Relaxed point defects in NaNbO3 (R3c)

Each is one defect in a periodic cell, named by the atoms that it adds and removes. Nearby atoms may have rearranged, and its site needn't be the most stable one. Unless it was free, the lattice is the bulk crystal's, which may come from another functional.

One Na vacancy (Na25Nb26O78, charge -1), relaxed in r2SCAN:
129
Lattice="10.9761 -3.1685 4.5895 8.2321 1.5843 -9.1791 2.744 7.9213 9.1791" pbc="T T T"
Nb 8.236 1.579 -8.959
O 9.858 1.147 -8.062
O 14.859 -0.433 -5.748
O 11.406 1.613 -5.737
O 9.449 3.622 -5.737
Na 13.717 1.58 -5.368
Nb 10.949 3.14 -4.377
O 13.291 0.026 -3.455
O 15.289 1.988 -3.452
O 12.589 2.737 -3.462
O 7.79 -0.004 -3.377
O 9.832 2 -3.367
O 7.072 2.763 -3.379
O 10.552 4.781 -3.448
Na 10.979 -0.006 -3.061
Na 16.462 -0.005 -3.062
Na 8.241 4.751 -3.063
Nb 8.228 1.582 -2.099
Nb 13.716 1.588 -2.096
Nb 10.976 6.333 -2.096
O 16.824 -1.543 -1.156
O 3.919 0.408 -1.154
O 12.107 1.152 -1.155
O 17.591 1.156 -1.15
O 14.144 3.207 -1.165
O 12.152 5.16 -1.156
O 9.368 5.905 -1.157
O 9.406 0.406 -1.135
O 14.886 0.432 -1.147
O 6.624 1.15 -1.135
O 8.654 3.194 -1.136
Na 13.735 -1.579 -0.778
Na 5.494 3.164 -0.776
Na 10.972 3.164 -0.778
Na 16.459 3.161 -0.775
Nb 5.489 -0.004 0.208
Nb 10.972 0.001 0.201
Nb 16.499 -0.014 0.206
Nb 8.233 4.749 0.209
Nb 13.723 4.756 0.198
O 9.802 -1.185 1.142
O 15.285 -1.168 1.148
O 7.098 -0.437 1.142
O 12.581 -0.432 1.14
O 5.054 1.615 1.14
O 10.548 1.61 1.139
O 16.032 1.62 1.129
O 7.055 3.578 1.146
O 12.545 3.579 1.139
O 18.031 3.574 1.142
O 4.353 4.324 1.138
O 9.846 4.323 1.142
O 15.329 4.328 1.134
O 7.806 6.361 1.139
O 13.293 6.368 1.127
O 9.785 8.318 1.121
Na 2.748 1.58 1.535
Na 8.235 1.58 1.513
Na 13.725 1.579 1.513
Na 10.979 6.334 1.53
Na 16.461 6.344 1.517
Nb 8.238 -1.596 2.495
Nb 13.72 -1.586 2.495
Nb 5.485 3.161 2.504
Nb 10.978 3.17 2.502
Nb 16.456 3.155 2.489
Nb 8.254 7.935 2.506
Nb 13.691 7.93 2.51
O 12.113 -2.021 3.434
O 8.663 0.02 3.429
O 14.15 0.028 3.434
O 6.67 1.985 3.43
O 12.155 1.986 3.432
O 17.638 1.995 3.439
O 3.896 2.736 3.446
O 9.365 2.73 3.43
O 14.847 2.74 3.432
O 5.919 4.78 3.433
O 11.393 4.764 3.447
O 16.886 4.777 3.422
O 9.403 6.738 3.445
O 14.899 6.755 3.429
O 12.125 7.429 3.436
O 6.625 7.482 3.425
Na 10.98 -0.005 3.814
Na 8.236 4.748 3.816
Na 19.204 4.744 3.816
Na 13.712 4.765 3.815
Nb 8.24 1.577 4.792
Nb 13.719 1.579 4.793
Nb 5.494 6.341 4.78
Nb 16.462 6.333 4.782
Nb 10.968 6.376 4.799
O 10.543 -1.541 5.704
O 12.542 0.408 5.727
O 9.838 1.152 5.728
O 7.799 3.195 5.72
O 13.287 3.197 5.724
O 4.312 5.171 5.728
O 9.795 5.156 5.726
O 15.282 5.16 5.727
O 7.096 5.911 5.726
O 12.579 5.907 5.735
O 18.065 5.901 5.717
Na 5.484 3.169 6.097
Na 10.974 3.162 6.106
Na 16.474 3.172 6.104
Na 8.229 7.928 6.12
Nb 10.977 -0.038 7.099
Nb 8.238 4.751 7.076
Nb 13.715 4.753 7.082
O 11.389 1.61 8.016
O 9.403 3.572 8.024
O 14.891 3.572 8.019
O 6.624 4.323 8.013
O 12.108 4.32 8.021
O 3.169 6.364 8.022
O 8.655 6.361 8.024
O 14.153 6.361 8.022
Na 13.714 1.57 8.406
Na 5.49 6.337 8.403
Na 10.974 6.335 8.401
Nb 10.976 3.156 9.373
O 12.583 2.736 10.314
O 10.547 4.776 10.31
O 16.038 4.785 10.309
O 7.056 6.752 10.325
Na 13.729 4.746 10.703
O 12.155 5.154 12.614
